Relaxed point defects in Y2C3N6 (C2/m)

Each is one defect in a periodic cell, named by the atoms that it adds and removes. Nearby atoms may have rearranged, and its site needn't be the most stable one. Unless it was free, the lattice is the bulk crystal's, which may come from another functional.

One interstitial Y atom (C18N36Y13, charge +2, atomic moments summing to 0.6 μB), loosely relaxed in r2SCAN:
67
Lattice="6.6266 -5.668 5.1671 6.6266 5.668 5.1671 -1.046 0 10.3861" pbc="T T T"
Y 1.633 -0.066 3.042
N 4.062 0.022 3.444
C 4.177 0.01 4.685
C 6.61 -1.415 5.187
C 6.627 1.887 5.174
C 6.609 5.189 5.185
Y 6.774 -3.781 5.372
C 1.903 -1.933 5.682
C 1.876 1.888 5.653
N 4.449 -3.788 5.906
N 4.262 -0.016 5.892
N 4.26 3.787 5.89
N 6.675 -1.578 6.414
N -0.492 -0.027 6.442
N 6.648 1.885 6.396
N 6.674 5.348 6.413
N 2.056 -1.922 6.915
N 2.017 1.888 6.888
Y 4.479 1.892 7.399
Y 4.446 -1.851 7.494
Y 1.144 -0.042 8.07
Y 8.204 1.889 8.106
Y 8.262 -1.825 8.209
N 10.689 -1.916 8.61
N 10.746 1.885 8.641
N 3.547 0.018 8.652
N 6.041 1.889 9.142
N 6.062 -1.867 9.159
N 8.407 -3.78 9.612
N 8.43 0.049 9.642
N 8.429 3.727 9.644
C 10.804 -1.906 9.85
C 3.689 0.029 9.885
C 10.842 1.882 9.862
C 6.098 -1.876 10.382
C 6.107 1.887 10.366
C 6.098 5.65 10.382
C 8.529 0.041 10.847
C 1.51 1.892 10.815
C 1.398 -1.894 10.874
N 3.808 -3.782 11.107
N 3.77 0.043 11.093
N 3.771 3.728 11.095
N 6.134 -1.87 11.609
N 6.174 1.884 11.592
N 1.331 1.889 12.039
N 1.527 -1.908 12.111
N 8.681 0.029 12.08
Y 3.938 -1.842 12.551
Y 4.025 1.885 12.629
Y 11.066 -0.056 12.664
Y 7.777 -1.841 13.237
Y 7.735 1.882 13.335
N 10.175 -1.912 13.821
N 10.197 1.887 13.83
N 12.687 -0.023 14.326
N 5.563 1.89 14.335
N 5.52 -1.704 14.372
N 5.52 5.484 14.37
N 7.943 -3.776 14.765
N 7.926 -0.023 14.835
N 7.925 3.801 14.834
C 10.317 -1.925 15.054
C 10.341 1.886 15.066
C 8.025 0.002 16.043
N 8.154 0.014 17.28
Y 10.566 -0.055 17.714

One interstitial C atom (C19N36Y12, charge +4), loosely relaxed in r2SCAN:
67
Lattice="6.6266 -5.668 5.1671 6.6266 5.668 5.1671 -1.046 0 10.3861" pbc="T T T"
N 0.075 -0.087 1.307
Y 1.647 -0.083 3.048
N 4.187 0.116 3.527
C 4.342 0.108 4.76
N 1.848 1.699 4.877
C 6.676 -1.97 5.216
C 1.934 -1.844 5.722
N 4.344 -3.783 5.925
N 4.276 3.806 5.862
N 4.43 0.106 5.979
C 1.945 1.604 6.05
N 6.94 2.1 6.297
N 6.702 -1.982 6.439
N 2.063 -1.812 6.963
N 1.736 1.669 7.334
Y 4.883 2.058 7.259
Y 4.521 -1.934 7.36
Y 8.182 -1.804 8.175
Y 0.53 -0.475 8.182
Y 8.365 1.923 8.157
C 2.31 1.371 8.535
N 10.577 -2.015 8.601
N 3.411 0.599 8.692
N 10.723 1.887 8.654
N 6.011 -1.785 9.146
N 6.167 1.904 9.109
N 1.452 1.761 9.522
N 8.449 0.007 9.636
N 1.47 -1.87 9.733
N 8.482 3.789 9.685
C 10.766 -1.936 9.828
C 3.707 0.29 9.927
C 10.871 1.882 9.887
C 6.204 1.908 10.338
C 6.079 -1.811 10.371
C 13.132 -0.08 10.437
C 5.99 5.561 10.362
C 8.543 0.014 10.84
C 1.539 1.732 10.802
C 1.517 -1.837 10.943
N 3.93 -0.004 11.04
N 3.681 3.658 11.04
N 3.785 -3.768 11.13
N 6.143 -1.824 11.594
N 6.239 1.895 11.56
N 5.893 5.481 11.583
N 1.434 1.78 11.982
N 8.688 0.016 12.075
N 1.627 -1.795 12.176
Y 11.106 0.024 12.601
Y 4.007 -1.942 12.69
Y 4.127 1.946 12.655
Y 7.655 -1.695 13.306
Y 7.896 1.872 13.302
N 10.172 -1.966 13.751
N 10.262 1.9 13.845
N 5.717 2.253 14.245
N 12.721 -0.013 14.321
N 5.598 -1.959 14.378
N 7.846 0.058 14.839
C 10.28 -1.976 14.997
C 10.364 1.902 15.087
C 5.795 2.178 15.469
C 7.907 0.017 16.045
N 8.027 -0.025 17.281
Y 10.378 -0.015 17.754
N 11.872 -0.073 19.609

N in place of one Y atom (C18N37Y11, charge -2), loosely relaxed in r2SCAN:
66
Lattice="6.6266 -5.668 5.1671 6.6266 5.668 5.1671 -1.046 0 10.3861" pbc="T T T"
N 4.364 -0.062 3.508
C 4.285 -0.035 4.731
C 0.043 0.364 5.048
C 6.611 -1.938 5.173
C 6.617 1.92 5.204
C 1.962 1.993 5.806
N 4.238 -3.729 5.88
N 4.249 3.705 5.918
N 4.211 -0.009 5.951
N 6.475 5.478 6.114
N -0.139 0.033 6.171
N 6.605 -1.828 6.391
N 6.635 1.856 6.429
N 2.002 -1.907 6.951
N 2.064 1.903 7.044
Y 4.443 -1.915 7.412
Y 4.477 1.862 7.435
Y 8.16 -2.094 8.137
Y 8.233 1.844 8.13
N 6.374 -4.194 8.152
Y 1.206 -0.027 8.193
N 10.704 -1.906 8.642
N 10.723 1.776 8.611
N 3.595 -0.026 8.688
N 6.126 -5.082 8.972
N 5.949 -1.845 9.203
N 6.017 1.829 9.181
N 8.38 -0.092 9.631
N 8.391 3.522 9.69
N 8.471 -3.626 9.784
C 10.818 1.855 9.842
C 10.815 -1.934 9.876
C 3.725 -0.044 9.922
C 3.859 3.834 9.887
C 6.072 -1.872 10.419
C 6.088 1.808 10.401
C 8.497 -0.052 10.835
C 1.457 1.948 10.857
C 8.498 3.641 10.874
N 3.971 -3.923 11.072
N 3.814 -0.06 11.126
N 4.009 3.794 11.089
N 6.176 -1.902 11.639
N 6.148 1.794 11.625
N 1.66 -2.234 12.038
N 8.662 -0.012 12.07
N 1.658 2.061 12.057
Y 11.138 0.048 12.454
Y 3.946 -1.937 12.632
Y 3.945 1.835 12.643
Y 7.713 1.896 13.34
Y 7.76 -1.906 13.372
N 10.302 -1.8 13.828
N 10.123 1.85 13.836
N 5.573 -2.046 14.339
N 5.554 1.98 14.37
N 7.939 -3.807 14.814
N 7.855 -0.014 14.843
N 7.914 3.785 14.815
C 10.364 1.798 15.05
C 5.523 5.562 15.305
C 8.073 3.626 16.017
C 7.965 -0.051 16.053
N 8.114 -0.091 17.28
Y 10.544 -0.08 17.743
N 12.248 -0.049 19.225

N in place of one Y atom (C18N37Y11, charge -4), loosely relaxed in r2SCAN:
66
Lattice="6.6266 -5.668 5.1671 6.6266 5.668 5.1671 -1.046 0 10.3861" pbc="T T T"
N 4.306 -0.082 3.459
C 4.224 -0.037 4.684
C 4.44 3.796 4.751
C 6.537 -5.009 5.156
C 1.94 1.974 5.751
N 4.159 0.004 5.901
N 4.542 3.858 5.963
N 6.636 -1.437 6.238
N 6.609 -4.687 6.335
N 6.664 1.798 6.418
N -0.415 -0.149 6.542
N 2.033 -1.94 6.974
N 2.052 1.862 6.998
Y 4.542 -2.02 7.335
N 6.279 -3.874 7.381
Y 4.458 1.843 7.41
Y 8.011 -2.198 8.027
Y 8.272 1.777 8.126
Y 1.13 -0.04 8.189
N 3.577 -0.055 8.647
N 10.746 1.801 8.574
N 10.933 -1.946 8.693
N 5.953 -1.778 9.168
N 6.02 1.744 9.154
N 5.918 5.29 9.293
N 8.436 -0.151 9.626
N 8.506 -3.568 9.737
N 8.405 3.402 9.726
C 10.746 1.844 9.814
C 3.707 -0.065 9.876
C 3.759 3.721 9.886
C 6.079 -1.842 10.377
C 6.097 1.761 10.373
C 6.103 5.406 10.469
C 8.55 -0.101 10.83
C 1.503 1.953 10.834
C 8.507 3.581 10.902
N 10.683 1.894 11.015
N 3.954 -3.886 11.114
N 3.8 -0.075 11.085
N 3.9 3.71 11.088
N 6.183 -1.902 11.597
N 6.166 1.775 11.598
N 1.612 -2.223 12.029
N 1.696 2.042 12.039
N 8.695 -0.047 12.068
Y 3.963 -1.946 12.593
Y 3.97 1.808 12.634
Y 11.293 0.125 12.652
Y 7.783 -1.921 13.302
Y 7.779 1.85 13.316
N 10.208 -1.931 13.824
N 10.153 1.863 13.872
N 5.609 -1.963 14.235
N 5.586 -5.489 14.396
N 5.609 1.801 14.356
N 7.974 -3.784 14.795
N 7.958 -0.043 14.845
N 7.83 3.747 14.804
C 10.39 1.819 15.088
C 5.592 -1.705 15.441
C 5.615 1.796 15.578
C 8.011 3.61 16.006
C 8.07 -0.082 16.057
N 8.206 -0.132 17.285
Y 10.685 -0.078 17.82

N in place of one Y atom (C18N37Y11, charge -1, atomic moments summing to 0.7 μB), loosely relaxed in r2SCAN:
66
Lattice="6.6266 -5.668 5.1671 6.6266 5.668 5.1671 -1.046 0 10.3861" pbc="T T T"
N 4.371 -0.042 3.509
C 4.295 -0.026 4.732
C 0.008 0.262 5.051
C 6.62 -1.957 5.176
C 6.613 1.946 5.194
N 4.265 -3.755 5.889
N 4.206 3.682 5.905
N 4.225 -0.011 5.953
N -0.136 -0.015 6.187
N 6.438 5.419 6.18
N 6.624 -1.862 6.396
N 6.626 1.879 6.418
N 2.011 -1.902 6.952
N 2.04 1.889 7.035
Y 4.454 -1.899 7.408
Y 4.466 1.848 7.434
N 6.534 -4.392 8.113
Y 8.205 -2.009 8.125
Y 8.219 1.915 8.119
Y 1.247 -0.026 8.236
N 10.705 -1.875 8.631
N 10.707 1.809 8.62
N 3.616 -0.036 8.696
N 6.254 -5.234 8.947
N 5.989 -1.935 9.175
N 6.009 1.866 9.182
N 8.35 -0.045 9.617
N 8.384 3.592 9.685
N 8.448 -3.585 9.774
C 10.822 1.862 9.848
C 10.793 -1.933 9.863
C 3.747 -0.038 9.931
C 6.083 -1.923 10.397
C 6.083 1.844 10.403
C 8.451 -0.038 10.821
C 1.453 1.954 10.87
C 8.505 3.672 10.872
C 8.56 -3.667 10.962
N 3.978 -3.925 11.062
N 3.831 -0.038 11.134
N 3.985 3.833 11.104
N 6.166 -1.915 11.618
N 6.147 1.828 11.627
N 1.671 -2.194 12.03
N 8.612 -0.029 12.058
N 1.634 2.067 12.075
Y 11.005 -0.032 12.409
Y 3.948 -1.909 12.63
Y 3.944 1.845 12.648
Y 7.715 1.896 13.345
Y 7.731 -1.924 13.375
N 10.284 -1.794 13.841
N 10.181 1.796 13.813
N 5.569 -2.054 14.341
N 5.554 2.012 14.359
N 7.955 -3.803 14.825
N 7.842 -0.015 14.834
N 7.932 3.781 14.8
C 10.394 1.772 15.035
C 10.461 -1.811 15.069
C 5.509 5.578 15.37
C 7.957 -0.03 16.042
C 8.089 3.641 16.006
N 8.112 -0.048 17.272
Y 10.506 -0.042 17.772
N 12.24 0.013 19.302

N in place of one Y atom (C18N37Y11, charge -3, atomic moments summing to 0.7 μB), loosely relaxed in r2SCAN:
66
Lattice="6.6266 -5.668 5.1671 6.6266 5.668 5.1671 -1.046 0 10.3861" pbc="T T T"
N 4.352 -0.052 3.509
C 4.279 -0.051 4.734
C 6.613 -1.92 5.172
C 6.624 1.885 5.198
C 1.977 1.989 5.796
N 4.273 -3.753 5.861
N 4.268 3.687 5.902
N 4.215 -0.049 5.954
N 6.536 5.36 6.126
N -0.277 0.078 6.216
N 6.615 -1.794 6.387
N 6.642 1.813 6.422
N 2.025 -1.946 6.955
N 2.065 1.899 7.041
Y 4.491 -1.983 7.443
Y 4.471 1.848 7.424
N 6.291 -4.07 8.121
Y 8.127 -2.131 8.135
Y 1.179 -0.036 8.139
Y 8.259 1.833 8.125
N 10.74 -1.893 8.624
N 10.745 1.779 8.593
N 3.577 -0.043 8.684
N 6.112 -5.063 9.003
N 5.959 -1.664 9.244
N 6.02 1.817 9.174
N 8.424 -0.082 9.639
N 8.408 3.484 9.694
N 8.538 -3.605 9.777
C 10.844 1.843 9.824
C 10.84 -1.936 9.86
C 3.698 -0.045 9.917
C 3.861 3.813 9.886
C 6.375 -5.255 10.227
C 6.09 1.796 10.394
C 6.074 -1.763 10.45
C 8.533 -0.049 10.844
C 1.451 1.945 10.841
C 8.512 3.612 10.877
N 3.92 -3.854 11.088
N 3.788 -0.05 11.123
N 3.997 3.771 11.091
N 6.148 1.782 11.619
N 6.168 -1.866 11.673
N 1.641 -2.215 12.035
N 1.656 2.07 12.041
N 8.684 -0.016 12.081
Y 11.222 0.068 12.485
Y 3.948 -1.933 12.641
Y 3.931 1.842 12.645
Y 7.732 1.874 13.34
Y 7.767 -1.915 13.362
N 10.316 -1.823 13.826
N 10.101 1.854 13.847
N 5.569 -2.038 14.34
N 5.56 1.952 14.364
N 7.93 -3.817 14.8
N 7.866 -0.032 14.839
N 7.907 3.777 14.805
C 10.337 1.833 15.062
C 5.553 5.486 15.323
C 8.059 3.632 16.009
C 7.985 -0.06 16.05
N 8.14 -0.093 17.275
Y 10.616 -0.057 17.715
N 12.249 -0.067 19.243

N in place of one Y atom (C18N37Y11, charge +1, atomic moments summing to 0.7 μB), loosely relaxed in r2SCAN:
66
Lattice="6.6266 -5.668 5.1671 6.6266 5.668 5.1671 -1.046 0 10.3861" pbc="T T T"
N 1.852 -1.022 3.265
C 4.457 -0.07 4.719
C 4.297 3.775 4.708
C 6.473 -5.449 5.111
C 1.748 -1.659 5.53
C 1.983 1.884 5.722
N 4.091 -3.686 5.856
N 4.321 -0.079 5.934
N 4.38 3.757 5.92
N 6.456 -5.456 6.321
N 6.701 1.817 6.332
N 6.699 -2.082 6.376
N 1.732 -1.785 6.713
N 2.099 1.833 6.977
Y 4.571 -1.9 7.397
Y 4.465 1.836 7.38
N 8.595 3.9 7.364
Y 8.316 -2.167 8.106
Y 8.195 1.57 8.069
Y 1.084 0.131 8.187
N 10.801 -1.878 8.641
N 10.584 1.949 8.567
N 3.53 -0.153 8.657
N 6.089 -2.004 9.122
N 6.084 1.759 9.094
N 8.412 3.783 9.44
N 8.428 -0.183 9.605
N 8.545 -3.734 9.702
C 10.675 1.966 9.813
C 3.72 -0.135 9.888
C 3.846 3.78 9.895
N 1.129 -1.35 10.177
C 6.168 -2.009 10.341
C 6.13 1.721 10.318
C 5.965 -5.411 10.409
C 8.524 -0.136 10.807
C 1.539 1.898 10.849
N 3.587 -3.679 11.076
N 3.867 -0.108 11.09
N 4.002 3.79 11.096
C 0.971 -1.334 11.342
N 6.185 1.697 11.538
N 6.111 -5.417 11.644
N 6.253 -2.015 11.565
N 8.663 -0.078 12.042
N 1.748 1.94 12.051
Y 4.164 -1.914 12.605
Y 11.055 0.027 12.559
Y 4.007 1.856 12.606
Y 7.732 1.738 13.212
Y 7.837 -1.98 13.315
N 10.282 -1.899 13.833
N 10.003 2.054 13.796
N 3.523 -0.07 13.884
N 5.5 -5.493 14.264
N 5.666 -2.142 14.316
N 5.737 2.183 14.297
N 12.385 0.225 14.391
N 7.998 -3.8 14.807
N 7.848 -0.035 14.769
C 10.13 2.027 15.036
C 5.654 -2.111 15.539
C 5.696 1.999 15.51
C 7.958 -0.1 15.974
N 8.115 -0.164 17.203
Y 10.536 0.008 17.731

N in place of one C atom (C17N37Y12, charge +1), loosely relaxed in r2SCAN:
66
Lattice="6.6266 -5.668 5.1671 6.6266 5.668 5.1671 -1.046 0 10.3861" pbc="T T T"
N 0 -0.001 0
N 0.086 -0.004 1.17
Y 1.696 0.006 3.035
N 4.095 -0.002 3.461
C 4.251 -0.002 4.696
C 6.627 -1.915 5.167
C -0.523 -0.001 5.194
C 6.627 1.914 5.167
C 1.915 -1.904 5.678
C 1.914 1.904 5.678
N 4.369 -3.844 5.897
N 4.351 -0.002 5.902
N 4.369 3.841 5.898
N 6.689 -1.92 6.391
N -0.488 -0.002 6.424
N 6.688 1.915 6.391
N 2.058 -1.904 6.911
N 2.058 1.902 6.912
Y 4.512 -1.904 7.404
Y 4.508 1.901 7.405
Y 8.252 -1.889 8.123
Y 1.195 0.004 8.091
Y 8.252 1.889 8.122
N 10.72 -1.861 8.624
N 3.587 -0.001 8.634
N 10.719 1.86 8.623
N 6.063 -1.92 9.136
N 6.064 1.923 9.136
N 8.445 -3.768 9.639
N 8.395 0.001 9.642
N 8.445 3.768 9.638
C 10.872 -1.845 9.858
C 3.722 -0.002 9.873
C 10.872 1.843 9.857
C 6.103 -1.921 10.361
C 6.104 1.92 10.361
C 8.487 0.001 10.849
C 1.335 -1.844 10.863
C 1.335 1.844 10.862
N 3.762 -3.77 11.084
N 3.813 -0.002 11.079
N 3.763 3.766 11.084
N 6.144 -1.924 11.586
N 6.144 1.918 11.586
N 1.488 -1.861 12.097
N 8.621 0.001 12.088
N 1.488 1.86 12.096
Y 3.954 -1.892 12.599
Y 11.014 -0.006 12.63
Y 3.953 1.886 12.598
Y 7.699 -1.903 13.316
Y 7.698 1.903 13.317
N 10.149 -1.904 13.81
N 10.15 1.903 13.81
N 5.52 -1.916 14.329
N 12.695 0 14.298
N 5.519 1.919 14.329
N 7.839 -3.843 14.823
N 7.857 0.001 14.818
N 7.838 3.842 14.824
C 10.293 -1.905 15.044
C 10.293 1.903 15.044
C 7.957 0.001 16.024
N 8.113 0 17.259
Y 10.512 -0.003 17.688
N 12.122 0.001 19.551

Y in place of one N atom (C18N35Y13, charge +2), loosely relaxed in r2SCAN:
66
Lattice="6.6266 -5.668 5.1671 6.6266 5.668 5.1671 -1.046 0 10.3861" pbc="T T T"
N 0.046 -0.006 1.244
Y 1.626 0 2.98
N 4.139 -0.006 3.457
C 4.265 -0.004 4.701
C 6.613 -1.947 5.175
C 6.61 1.95 5.176
C 1.928 -1.844 5.698
C 1.931 1.847 5.697
N 4.284 -3.814 5.91
N 4.329 -0.003 5.915
N 4.278 3.816 5.908
N 6.653 -1.957 6.399
N -0.568 -0.003 6.427
N 6.647 1.961 6.4
N 2.044 -1.811 6.94
N 2.046 1.814 6.939
Y 4.492 -1.958 7.355
Y 4.489 1.952 7.355
Y 8.276 -1.929 8.039
Y 8.271 1.932 8.031
Y 0.933 0.002 8.146
N 10.678 -1.867 8.634
N 10.68 1.868 8.637
N 6.064 -2.141 9.147
N 3.74 -0.001 9.092
N 6.063 2.142 9.148
N 8.475 0.001 9.526
N 8.476 -3.768 9.656
N 8.469 3.77 9.657
C 10.822 -1.862 9.868
C 10.825 1.861 9.87
C 3.764 -0.016 10.275
C 6.043 -2.373 10.362
Y 6.252 -0.001 10.442
C 13.211 -0.001 10.355
C 6.041 2.373 10.364
C 1.363 -1.832 10.849
C 8.643 0.002 10.755
C 1.363 1.836 10.848
N 3.694 -3.774 11.078
N 3.692 3.77 11.08
N 6.056 -2.137 11.59
N 6.053 2.132 11.591
N 8.448 0.002 11.977
N 1.552 -1.816 12.079
N 1.55 1.82 12.079
Y 11.153 0.003 12.612
Y 3.909 -2.001 12.711
Y 3.913 1.997 12.719
Y 7.689 -1.929 13.355
Y 7.692 1.93 13.361
N 10.139 -1.867 13.797
N 10.14 1.867 13.795
N 5.525 -1.95 14.339
N 12.702 0.004 14.313
N 5.524 1.955 14.339
N 7.859 -3.819 14.813
N 7.844 0.002 14.777
N 7.856 3.821 14.814
C 10.244 -1.876 15.038
C 10.245 1.873 15.036
C 12.695 0.001 15.536
C 7.937 0.003 15.985
N 8.078 0.003 17.22
Y 10.521 0.004 17.75
N 12.072 0.004 19.517

Y in place of one N atom (C18N35Y13, charge +4), loosely relaxed in r2SCAN:
66
Lattice="6.6266 -5.668 5.1671 6.6266 5.668 5.1671 -1.046 0 10.3861" pbc="T T T"
N -0.02 -0.004 1.303
Y 1.444 0.001 3.085
C 4.079 0.003 4.44
N 4.248 0 5.609
C 1.9 -1.84 5.699
C 1.898 1.843 5.7
N 4.239 -3.794 5.955
N 4.24 3.793 5.957
N 6.617 -1.8 6.247
N 6.618 1.799 6.249
N -0.53 -0.002 6.507
N 2.11 -1.75 6.929
N 2.109 1.752 6.93
Y 4.5 -1.887 7.383
Y 4.498 1.89 7.386
Y 8.207 -1.869 8.084
Y 8.204 1.872 8.087
Y 1.022 0 8.201
N 10.601 -1.816 8.686
N 10.602 1.818 8.684
N 3.678 -0.004 8.869
N 6.06 -2.007 9.123
N 6.057 2.011 9.13
N 8.343 -0.001 9.636
N 8.381 -3.746 9.673
N 8.384 3.749 9.672
C 10.757 -1.847 9.924
C 10.758 1.847 9.921
C 3.85 0 10.082
C 6.126 -2.06 10.337
C 6.127 2.062 10.344
C 13.189 0.002 10.408
C 8.4 -0.001 10.839
C 1.307 -1.804 10.959
C 1.309 1.805 10.956
N 3.741 -3.84 11.113
N 3.742 3.835 11.113
N 4.004 0.002 11.322
N 6.18 -2.075 11.577
N 6.185 2.076 11.583
N 8.422 -0.002 12.098
N 1.451 -1.822 12.193
N 1.449 1.824 12.191
Y 6.064 0.005 12.521
Y 3.747 -2.148 12.634
Y 11.093 -0.004 12.618
Y 3.742 2.142 12.635
Y 7.957 -2.154 13.417
Y 7.964 2.152 13.415
N 10.233 -1.949 13.838
N 10.238 1.952 13.838
N 5.513 -1.678 14.176
N 5.508 1.678 14.178
N 12.583 0.004 14.395
N 7.856 0.002 14.732
N 7.847 -3.863 14.917
N 7.841 3.861 14.92
C 10.333 -1.887 15.074
C 10.336 1.886 15.074
C 5.538 -1.73 15.42
C 5.536 1.73 15.422
C 12.659 0.001 15.619
C 7.936 0.001 15.952
N 8.069 0.001 17.188
Y 10.55 -0.004 17.835
N 12.099 0.006 19.572

Y in place of one N atom (C18N35Y13, charge -2), loosely relaxed in r2SCAN:
66
Lattice="6.6266 -5.668 5.1671 6.6266 5.668 5.1671 -1.046 0 10.3861" pbc="T T T"
N 0.059 -0.006 1.247
Y 1.666 -0.004 2.963
N 4.115 -0.003 3.448
N 1.945 -1.829 4.437
N 1.949 1.825 4.433
C 4.262 -0.003 4.691
C 6.589 -1.906 5.23
C 6.589 1.903 5.222
C 1.94 1.917 5.647
C 1.944 -1.914 5.65
N 4.353 -0.004 5.894
N 4.303 3.8 5.944
N 4.307 -3.793 5.957
N -0.572 0.006 6.389
N 6.649 1.891 6.442
N 6.654 -1.903 6.45
N 1.963 -2.003 6.88
N 1.962 2.006 6.876
Y 4.381 -1.774 7.622
Y 4.385 1.779 7.621
Y 8.284 -1.947 8.088
Y 1.034 -0.004 8.115
Y 8.285 1.948 8.08
N 3.151 0.006 8.44
N 10.696 -1.88 8.665
N 10.692 1.865 8.679
N 6.229 -2.273 9.192
N 6.234 2.275 9.185
C 4.055 0.009 9.396
N 8.393 -0.006 9.621
C 10.835 -1.876 9.905
C 10.833 1.866 9.918
C 6.193 -2.419 10.414
Y 5.951 -0.001 10.362
C 13.228 -0.002 10.359
C 6.195 2.418 10.408
C 1.372 -1.856 10.84
C 8.54 0.001 10.839
C 1.37 1.859 10.834
N 3.698 -3.82 11.135
N 3.7 3.82 11.129
N 6.098 -2.175 11.629
N 6.102 2.184 11.623
N 1.548 -1.842 12.074
N 8.543 0.007 12.075
N 1.548 1.838 12.068
Y 3.951 -1.894 12.639
Y 11.124 0.005 12.595
Y 3.961 1.881 12.628
Y 7.646 -1.893 13.373
Y 7.653 1.899 13.374
N 10.115 -1.839 13.853
N 10.117 1.841 13.859
N 12.712 0 14.276
N 5.49 -1.919 14.388
N 5.495 1.925 14.38
N 7.819 -3.773 14.808
N 7.822 3.779 14.814
N 7.831 0.005 14.859
C 10.24 -1.844 15.088
C 10.24 1.845 15.094
C 12.694 0.003 15.502
C 7.94 0.001 16.064
N 8.097 -0.002 17.295
Y 10.539 0.004 17.811
N 12.098 0.002 19.526

Y in place of one N atom (C18N35Y13, charge +3, atomic moments summing to 0.6 μB), loosely relaxed in r2SCAN:
66
Lattice="6.6266 -5.668 5.1671 6.6266 5.668 5.1671 -1.046 0 10.3861" pbc="T T T"
N 0.054 -0.003 1.247
Y 1.625 -0.003 2.986
N 4.138 -0.001 3.466
C 4.26 -0.002 4.71
C 6.615 -1.935 5.162
C 6.613 1.938 5.166
C 1.922 -1.847 5.699
C 1.925 1.85 5.697
N 4.274 -3.839 5.898
N 4.322 -0.002 5.925
N 4.271 3.837 5.898
N 6.646 -1.951 6.387
N -0.572 -0.001 6.431
N 6.642 1.952 6.391
N 2.044 -1.808 6.942
N 2.046 1.809 6.939
Y 4.466 -1.987 7.32
Y 4.467 1.986 7.324
Y 8.291 -1.956 8.012
Y 8.286 1.961 8.012
Y 0.913 -0.004 8.147
N 10.67 -1.867 8.626
N 10.672 1.871 8.626
N 6.052 -2.12 9.131
N 6.05 2.119 9.134
N 3.772 0.002 9.224
N 8.459 0.002 9.539
N 8.463 -3.757 9.657
N 8.458 3.761 9.659
C 10.816 -1.851 9.859
C 10.818 1.851 9.858
C 6.045 -2.362 10.342
C 6.043 2.357 10.346
C 3.726 -0.027 10.403
Y 6.26 -0.002 10.433
C 13.209 0.002 10.358
C 8.643 0.004 10.763
C 1.362 1.831 10.849
C 1.358 -1.829 10.851
N 3.702 -3.763 11.075
N 3.703 3.76 11.076
N 6.07 -2.132 11.565
N 6.068 2.124 11.568
N 8.46 0.003 11.982
N 1.55 -1.817 12.08
N 1.553 1.817 12.079
Y 11.173 -0.002 12.621
Y 3.896 -1.987 12.706
Y 3.9 1.997 12.716
Y 7.721 -1.953 13.371
Y 7.719 1.957 13.374
N 10.143 -1.869 13.794
N 10.144 1.868 13.793
N 5.535 -1.936 14.324
N 12.71 0.005 14.318
N 5.534 1.942 14.328
N 7.859 -3.827 14.815
N 7.853 0.002 14.777
N 7.856 3.829 14.816
C 10.251 -1.881 15.036
C 10.251 1.879 15.035
C 12.697 0.002 15.54
C 7.943 0.003 15.986
N 8.081 0.004 17.222
Y 10.53 -0.001 17.743
N 12.059 0.006 19.521

Y in place of one N atom (C18N35Y13, charge +1, atomic moments summing to 0.6 μB), loosely relaxed in r2SCAN:
66
Lattice="6.6266 -5.668 5.1671 6.6266 5.668 5.1671 -1.046 0 10.3861" pbc="T T T"
N 0.046 0 1.251
Y 1.632 0.006 2.983
N 4.124 -0.004 3.437
C 4.253 -0.004 4.679
C 6.597 -1.929 5.164
C 6.594 1.931 5.181
C 1.935 -1.851 5.693
C 1.942 1.855 5.697
N 4.278 -3.805 5.901
N 4.316 -0.004 5.893
N 4.273 3.806 5.909
N 6.649 -1.932 6.389
N -0.505 -0.003 6.442
N 6.637 1.934 6.406
N 2.049 -1.836 6.933
N 2.051 1.832 6.938
Y 4.469 -1.914 7.407
Y 4.469 1.897 7.42
Y 8.256 1.934 8.049
Y 8.26 -1.923 8.052
Y 1.04 -0.007 8.168
N 10.684 -1.861 8.631
N 10.687 1.884 8.623
N 3.7 -0.028 8.992
N 6.087 -2.187 9.144
N 6.073 2.187 9.163
N 8.384 0.009 9.547
N 8.489 -3.776 9.656
N 8.478 3.786 9.652
C 10.82 -1.864 9.868
C 10.824 1.875 9.86
C 3.758 -0.108 10.236
C 6.099 -2.392 10.363
Y 6.053 0.004 10.41
C 13.235 0.005 10.359
C 6.096 2.4 10.381
C 8.538 0.008 10.771
C 1.353 -1.852 10.854
C 1.37 1.855 10.852
N 3.717 -3.812 11.076
N 3.715 3.806 11.083
N 6.113 -2.172 11.587
N 6.114 2.181 11.606
N 8.472 0.004 12.001
N 1.524 -1.832 12.086
N 1.538 1.839 12.085
Y 3.907 -1.949 12.618
Y 11.134 0.008 12.603
Y 3.925 1.962 12.661
Y 7.68 -1.919 13.348
Y 7.692 1.922 13.362
N 10.133 -1.857 13.804
N 10.134 1.859 13.798
N 5.502 -1.938 14.326
N 12.694 0.006 14.325
N 5.506 1.941 14.344
N 7.867 -3.792 14.817
N 7.837 -0.001 14.802
N 7.841 3.788 14.82
C 10.252 -1.855 15.043
C 10.255 1.853 15.036
C 12.722 0.001 15.55
C 7.941 0.004 16.009
N 8.091 0.007 17.243
Y 10.563 0.015 17.766
N 12.126 0.01 19.522
